Relaxed crystal structures

VIrSi (Pnma), relaxed in r2SCAN:
{"group": "Pnma", "cell": {"a": 6.127, "b": 3.9, "c": 7.054}, "sites": [["V", "4c", 0.0242, 0.25, 0.177], ["Ir", "4c", 0.1592, 0.25, 0.5554], ["Si", "4c", 0.2731, 0.25, 0.8729]]}

VOs2 (Pnma), relaxed in r2SCAN:
{"group": "Pnma", "cell": {"a": 4.755, "b": 4.312, "c": 8.1}, "sites": [["V", "4c", 0.3625, 0.25, 0.3408], ["Os", "4c", 0.3397, 0.25, -0.0011], ["Os", "4c", 0.3301, 0.25, 0.671]]}

VIr2 (Pnma), relaxed in r2SCAN:
{"group": "Pnma", "cell": {"a": 5.383, "b": 3.819, "c": 8.07}, "sites": [["Ir", "4c", 0.1125, 0.25, 0.2435], ["Ir", "4c", 0.1376, 0.25, 0.5794], ["V", "4c", 0.147, 0.25, 0.908]]}

VIr2 (Pnma), relaxed in r2SCAN:
{"group": "Pnma", "cell": {"a": 4.715, "b": 4.296, "c": 8.154}, "sites": [["V", "4c", 0.3311, 0.25, 0.339], ["Ir", "4c", 0.3348, 0.25, 0.0055], ["Ir", "4c", 0.3403, 0.25, 0.6715]]}

VOs2 (Pnma), relaxed in r2SCAN:
{"group": "Pnma", "cell": {"a": 5.331, "b": 3.816, "c": 8.203}, "sites": [["Os", "4c", 0.1298, 0.25, 0.2594], ["Os", "4c", 0.1256, 0.25, 0.5793], ["V", "4c", 0.128, 0.25, 0.9043]]}

VWOs (Pnma), relaxed in r2SCAN:
{"group": "Pnma", "cell": {"a": 6.119, "b": 3.061, "c": 9.252}, "sites": [["Os", "4c", 0.1225, 0.25, 0.2495], ["V", "4c", 0.1247, 0.25, 0.5818], ["W", "4c", 0.1357, 0.25, 0.9222]]}

VIrBe (Pnma), relaxed in r2SCAN:
{"group": "Pnma", "cell": {"a": 4.851, "b": 3.991, "c": 7.266}, "sites": [["V", "4c", 0.0441, 0.25, 0.2349], ["Ir", "4c", 0.2035, 0.25, 0.571], ["Be", "4c", 0.2074, 0.25, 0.9036]]}

VOsBe (Pnma), relaxed in r2SCAN:
{"group": "Pnma", "cell": {"a": 4.827, "b": 4.149, "c": 7.088}, "sites": [["V", "4c", 0.0008, 0.25, 0.2575], ["Os", "4c", 0.1866, 0.25, 0.592], ["Be", "4c", 0.1875, 0.25, 0.9298]]}

VOsBe (Pnma), relaxed in r2SCAN:
{"group": "Pnma", "cell": {"a": 5.672, "b": 3.028, "c": 8.362}, "sites": [["Os", "4c", 0.1163, 0.25, 0.2387], ["V", "4c", 0.1278, 0.25, 0.5803], ["Be", "4c", 0.1323, 0.25, 0.908]]}

VReIr (Pnma), relaxed in r2SCAN:
{"group": "Pnma", "cell": {"a": 5.332, "b": 3.852, "c": 8.252}, "sites": [["Re", "4c", 0.1401, 0.25, 0.2647], ["Ir", "4c", 0.1284, 0.25, 0.5813], ["V", "4c", 0.1252, 0.25, 0.9084]]}
